Relaxed surfaces of SbPO4 (P21/m)

Miller indices refer to the conventional cell with roughly a = 4.8 Å, b = 6.8 Å, c = 5.1 Å, beta = 95.2°. A slab's termination, or an adsorbate's site, needn't be the most stable one. Unless it was free, the lattice is the bulk crystal's, which may come from another functional.

A (001) slab (24 O, 6 P and 6 Sb atoms), relaxed in r2SCAN+rVV10:
36
Lattice="4.7464 0 0 0 6.7654 0 0 0 27.7125" pbc="T T F"
Sb 1.295 5.074 7.195
O 1.164 0.444 7.411
O 1.164 2.939 7.411
O 4.17 5.074 7.89
P 1.544 1.691 8.193
O 3.071 1.691 8.501
O 2.036 5.074 9.055
P 3.571 5.074 9.334
O 0.91 1.691 9.627
O 3.978 3.856 10.137
O 3.978 6.293 10.137
Sb 3.816 1.691 10.387
Sb 0.894 5.074 12.225
O 0.736 0.469 12.49
O 0.736 2.913 12.49
O 3.792 5.074 12.982
P 1.14 1.691 13.301
O 2.667 1.691 13.589
O 1.641 5.074 14.123
P 3.168 5.074 14.411
O 0.516 1.691 14.731
O 3.572 3.852 15.222
O 3.572 6.296 15.222
Sb 3.414 1.691 15.488
Sb 0.493 5.074 17.325
O 0.33 0.473 17.575
O 0.33 2.91 17.575
O 3.398 5.074 18.086
P 0.738 1.691 18.378
O 2.273 1.691 18.657
O 1.237 5.074 19.212
P 2.764 5.074 19.519
O 0.138 1.691 19.823
O 3.144 3.827 20.301
O 3.144 6.321 20.301
Sb 3.013 1.691 20.518

A (001) slab (32 O, 8 P and 8 Sb atoms), relaxed in r2SCAN+rVV10 with the first 18 atoms held:
48
Lattice="4.7464 0 0 0 6.7654 0 0 0 32.7868" pbc="T T F"
O 3.795 5.074 12.981
P 1.142 1.691 13.306
O 2.666 1.691 13.595
O 1.642 5.074 14.118
P 3.167 5.074 14.407
O 0.514 1.691 14.731
O 3.57 3.855 15.222
O 3.57 6.293 15.222
Sb 3.416 1.691 15.498
Sb 0.455 5.074 17.289
O 0.301 0.472 17.564
O 0.301 2.911 17.564
O 3.357 5.074 18.056
P 0.704 1.691 18.38
O 2.228 1.691 18.669
O 1.204 5.074 19.192
P 2.729 5.074 19.481
O 0.075 1.691 19.805
Sb 1.301 5.074 7.199
O 1.171 0.444 7.416
O 1.171 2.939 7.416
O 4.176 5.074 7.894
P 1.551 1.691 8.199
O 3.078 1.691 8.506
O 2.042 5.074 9.06
P 3.577 5.074 9.338
O 0.918 1.691 9.632
O 3.986 3.856 10.141
O 3.986 6.292 10.141
Sb 3.822 1.691 10.394
Sb 0.895 5.074 12.22
O 0.739 0.469 12.492
O 0.739 2.913 12.492
O 3.132 3.852 20.295
O 3.132 6.296 20.295
Sb 2.976 1.691 20.567
Sb 0.048 5.074 22.393
O 4.631 0.473 22.646
O 4.631 2.91 22.646
O 2.953 5.074 23.155
P 0.294 1.691 23.448
O 1.828 1.691 23.727
O 0.792 5.074 24.281
P 2.319 5.074 24.588
O 4.441 1.691 24.893
O 2.699 3.827 25.37
O 2.699 6.321 25.37
Sb 2.569 1.691 25.588
